Relaxed surfaces of SrIrO3 (Pnma)

Miller indices refer to the conventional cell with roughly a = 5.7 Å, b = 7.9 Å, c = 5.6 Å. A slab's termination, or an adsorbate's site, needn't be the most stable one. Unless it was free, the lattice is the bulk crystal's, which may come from another functional.

A (100) slab with CH3 added as an adsorbate (CH3Ir16O48Sr16, net moment 3 μB), relaxed in r2SCAN with the first 40 atoms held:
84
Lattice="5.5806 7.8826 0 -5.5806 7.8826 0 0 0 26.1185" pbc="T T F"
O 1.29 4.103 6.4
O -4.29 7.721 6.4
O 1.29 7.721 6.4
O 1.29 11.985 6.4
Sr -3.062 9.853 7.233
Sr 2.519 9.853 7.233
Ir -0.267 3.961 7.331
Ir -0.267 7.863 7.331
Ir 5.314 7.863 7.331
Ir -0.267 11.844 7.331
O 0.017 1.971 7.386
O 0.017 9.853 7.386
O -0.563 5.912 7.456
O -0.563 13.795 7.456
Sr -3.087 5.912 7.72
Sr 2.493 5.912 7.72
O -1.628 3.626 8.693
O -1.628 8.198 8.693
O 3.952 8.198 8.693
O -1.628 11.508 8.693
O 1.443 4.13 9.378
O -4.138 7.694 9.378
O 1.443 7.694 9.378
O 1.443 12.013 9.378
Sr 0.125 1.971 10.007
Sr 0.125 9.853 10.007
O -2.192 5.912 10.139
O 3.389 5.912 10.139
Ir -2.584 3.941 10.445
Ir -2.584 7.883 10.445
Ir 2.996 7.883 10.445
Ir -2.584 11.824 10.445
Sr 0.199 5.912 10.534
Sr 0.199 13.795 10.534
O -3.041 9.853 10.651
O 2.54 9.853 10.651
O -0.87 3.657 11.525
O -0.87 8.167 11.525
O 4.71 8.167 11.525
O -0.87 11.54 11.525
O 1.929 4.22 12.092
O -3.661 7.603 12.112
O 1.925 7.585 12.084
O 1.921 12.12 12.093
O -0.251 5.903 12.998
O -0.254 13.796 12.961
Sr -2.566 9.838 13.081
Sr 2.978 9.877 13.092
Ir 0.221 3.924 13.167
Ir -5.391 7.879 13.184
Ir 0.215 7.877 13.168
Ir 0.204 11.827 13.173
O 0.614 1.954 13.489
O 0.59 9.854 13.467
Sr -2.688 5.918 13.609
Sr 2.921 5.905 13.62
O 4.198 8.087 14.206
O -1.348 11.635 14.246
O -1.325 3.761 14.26
O -1.326 8.054 14.285
O 1.206 4.201 14.908
O 1.193 7.562 14.909
O 1.169 12.137 14.927
O -4.601 7.54 15.038
Sr -0.286 1.924 15.902
Sr -0.263 9.857 15.87
O 2.294 9.846 16.092
Sr -0.244 5.871 16.201
Ir -3.07 7.876 16.246
O -3.221 9.781 16.164
Ir 2.539 3.879 16.292
O 2.751 5.891 16.287
O -2.835 5.957 16.318
Ir 2.535 7.886 16.295
Ir 2.538 11.817 16.287
Sr -0.277 13.782 16.44
O -1.484 3.791 17.209
O -1.358 8.009 17.333
O 4.071 8.026 17.261
O -1.498 11.646 17.253
C -1.465 8.191 18.741
H -1.989 9.123 18.972
H -2.004 7.36 19.205
H -0.458 8.239 19.168

A (100) slab with CH3 added as an adsorbate (CH3Ir16O48Sr16, net moment 8 μB), relaxed in r2SCAN with the first 40 atoms held:
84
Lattice="5.5806 7.8826 0 -5.5806 7.8826 0 0 0 26.1185" pbc="T T F"
O 1.29 4.103 6.4
O -4.29 7.721 6.4
O 1.29 7.721 6.4
O 1.29 11.985 6.4
Sr -3.062 9.853 7.233
Sr 2.519 9.853 7.233
Ir -0.267 3.961 7.331
Ir -0.267 7.863 7.331
Ir 5.314 7.863 7.331
Ir -0.267 11.844 7.331
O 0.017 1.971 7.386
O 0.017 9.853 7.386
O -0.563 5.912 7.456
O -0.563 13.795 7.456
Sr -3.087 5.912 7.72
Sr 2.493 5.912 7.72
O -1.628 3.626 8.693
O -1.628 8.198 8.693
O 3.952 8.198 8.693
O -1.628 11.508 8.693
O 1.443 4.13 9.378
O -4.138 7.694 9.378
O 1.443 7.694 9.378
O 1.443 12.013 9.378
Sr 0.125 1.971 10.007
Sr 0.125 9.853 10.007
O -2.192 5.912 10.139
O 3.389 5.912 10.139
Ir -2.584 3.941 10.445
Ir -2.584 7.883 10.445
Ir 2.996 7.883 10.445
Ir -2.584 11.824 10.445
Sr 0.199 5.912 10.534
Sr 0.199 13.795 10.534
O -3.041 9.853 10.651
O 2.54 9.853 10.651
O -0.87 3.657 11.525
O -0.87 8.167 11.525
O 4.71 8.167 11.525
O -0.87 11.54 11.525
O 1.925 4.21 12.082
O -3.688 7.546 12.102
O 1.941 7.596 12.075
O 1.917 12.105 12.089
O -0.233 5.92 12.973
O -0.235 13.781 12.992
Sr -2.622 9.78 13.096
Sr 3.036 9.909 13.094
Ir 0.228 3.953 13.163
Ir -5.424 7.895 13.202
Ir 0.252 7.876 13.151
Ir 0.212 11.81 13.163
O 0.643 9.845 13.434
O 0.556 1.986 13.475
Sr 2.969 5.882 13.549
Sr -2.695 5.93 13.585
O -1.329 11.527 14.201
O -1.316 3.853 14.267
O -1.279 8.041 14.273
O 4.086 8.113 14.322
O 1.237 4.279 14.904
O -4.459 7.629 14.941
O 1.268 7.563 14.901
O 1.18 12.111 14.916
Sr -0.175 9.826 15.848
Sr -0.25 2.05 15.879
O 2.426 9.87 15.983
Sr -0.319 5.937 16.135
O 3.089 5.878 16.059
Ir 2.629 3.93 16.249
Ir 2.768 7.859 16.152
O -3.337 9.882 16.15
O -2.868 5.929 16.262
Ir -3.068 7.937 16.276
Ir 2.575 11.812 16.269
Sr -0.077 13.745 16.467
O 4.299 8.03 17.14
O -1.456 3.847 17.215
O -1.503 8.063 17.184
O -1.407 11.62 17.191
H 0.607 7.941 17.791
C 1.663 7.665 17.875
H 1.748 6.631 18.225
H 2.116 8.318 18.619
